Relaxed structures: amorphous SiO2/HfO2 with an oxide layer of 75% Sc and 25% Ca

Each slab has the added oxide between SiO2 below and HfO2 above. Learned potentials melted, quenched and relaxed it. DFT then relaxed only its middle, for up to 12 steps.

A slab (Ca2Hf24O107Sc6Si24), relaxed in r2SCAN:
163
Lattice="10.5 0 0 0 10.5 0 0 0 29" pbc="T T F"
O 0.847 8.879 5.295
O 0.932 1.259 5.511
O 0.265 6.257 5.622
O 2.784 7.264 5.637
Si 1.23 7.497 6.065
Si 0.783 10.255 6.146
O 1.045 3.868 6.216
O 5.348 8.243 6.247
O 8.918 4.305 6.284
O 4.71 5.647 6.375
Si 10.377 4.962 6.529
Si 4.135 7.156 6.494
Si 1.398 2.364 6.64
O 9.794 10.191 6.742
O 8.168 1.87 6.865
O 2.973 2.084 6.941
O 4.761 0.127 7.031
O 6.418 3.913 7.062
Si 7.937 3.423 7.239
O 7.31 9.97 7.247
O 2.071 10.156 7.164
Si 5.804 9.42 7.315
Si 8.584 0.428 7.489
Si 3.33 0.616 7.571
Si 5.347 4.935 7.691
O 1.03 7.616 7.695
O 0.608 2.029 8.021
O 10.328 5.417 8.091
O 3.703 7.353 8.053
O 4.253 4.157 8.6
O 5.888 6.121 8.713
O 8.192 3.64 8.812
O 5.713 8.797 8.819
Si 0.256 6.779 8.86
O 9.165 0.664 9.011
Si 4.938 7.411 9.109
O 3.46 0.611 9.178
O 9.395 7.503 9.362
O 1.896 3.638 9.458
Si 0.805 2.442 9.566
Si 3.422 3.764 9.92
O 1.404 6.585 10.028
Si 8.701 3.916 10.308
O 10.055 2.993 10.412
O 4.058 7.46 10.509
O 1.423 1.299 10.559
Si 3.042 1.012 10.668
O 9.112 5.42 10.738
Si 8.679 7 10.749
O 3.82 2.478 10.841
Si 2.75 6.491 10.894
O 3.44 5.008 10.986
Ca 8.882 0.992 11.129
O 7.139 7.107 11.2
O 7.696 3.254 11.347
O 9.503 7.987 11.799
O 3.402 10.419 11.754
O 2.582 6.852 12.447
O 7.201 1.031 12.688
Sc 3.529 8.694 12.698
Sc 6.784 3.036 13.129
O 5.607 4.824 13.085
Sc 6.547 6.587 13.069
O 0.007 1.877 13.228
O 1.88 3.897 13.378
Sc 3.568 4.98 13.408
Si 9.107 7.924 13.361
O 5.138 7.939 13.488
O 8.564 6.43 13.661
O 7.975 8.944 13.912
Si 1.342 2.537 14.022
O 10.419 8.441 14.181
O 8.448 3.397 14.289
Hf 6.752 0.151 14.391
O 2.471 1.473 14.4
Si 9.475 2.175 14.506
O 2.65 8.645 14.525
O 5.874 1.971 14.705
O 8.805 0.82 15.022
O 3.567 6.101 15.134
O 4.837 10.174 15.061
O 3.945 3.614 15.233
Si 1.219 8.481 15.203
Ca 9.705 5.303 15.318
O 0.268 2.852 15.37
Sc 4.511 8.018 15.527
Hf 4.088 1.56 15.6
Sc 9.118 9.351 15.902
O 0.997 7.11 16.038
O 6.169 7.063 15.969
O 0.822 9.821 16.038
Si 3.461 4.843 16.183
O 7.243 9.998 16.349
O 8.731 7.248 16.373
O 1.931 4.518 16.606
Si 7.291 7.005 17.114
O 2.305 1.565 17.367
O 4.911 1.304 17.532
O 4.358 5.076 17.478
O 4.465 8.809 17.523
O 10.07 4.933 17.683
O 10.175 1.567 17.829
Hf 0.951 3.259 17.824
O 9.844 8.992 17.811
Hf 6.002 10.108 17.907
O 7.395 5.686 18.029
Hf 0.578 6.878 18.019
Hf 0.998 10.43 18.063
O 7.101 8.195 18.296
O 1.789 8.492 18.352
O 1.954 5.999 19.036
O 7.593 0.095 19.145
O 7.685 3.189 19.087
Hf 3.655 1.71 19.179
O 2.382 3.334 19.198
Hf 8.7 4.858 19.243
Hf 3.702 5.057 19.341
Hf 3.541 8.663 19.333
Hf 8.858 1.688 19.371
Hf 8.697 8.847 19.397
O 2.442 0.066 19.48
O 9.692 6.927 19.625
O 4.799 3.328 19.849
O 10.189 3.353 19.769
O 4.558 6.909 19.82
O 4.924 10.248 19.751
O 10.134 10.373 19.846
O 8.89 1.621 21.448
O 3.643 1.623 21.451
O 3.638 5.115 21.453
O 8.887 5.115 21.455
O 3.641 8.614 21.455
O 8.89 8.612 21.453
O 0.916 1.617 21.648
O 6.167 1.616 21.643
O 6.165 8.615 21.648
O 0.913 5.116 21.657
O 6.164 5.115 21.651
O 0.915 8.614 21.651
Hf 5.05 3.365 21.936
Hf 10.3 3.366 21.94
Hf 5.05 6.863 21.938
Hf 10.301 6.865 21.944
Hf 5.053 10.366 21.937
Hf 10.304 10.366 21.935
Hf 2.388 1.617 23.035
Hf 7.637 1.617 23.032
Hf 2.387 5.114 23.04
Hf 7.635 5.114 23.038
Hf 2.386 8.614 23.039
Hf 7.636 8.614 23.036
O 3.679 3.365 23.41
O 8.929 3.364 23.412
O 3.678 6.865 23.408
O 8.928 6.865 23.413
O 3.681 10.368 23.407
O 8.929 10.368 23.402
O 1.238 3.364 23.467
O 6.488 3.364 23.461
O 1.238 6.868 23.471
O 6.487 6.866 23.464
O 1.24 10.367 23.462
O 6.49 10.367 23.461
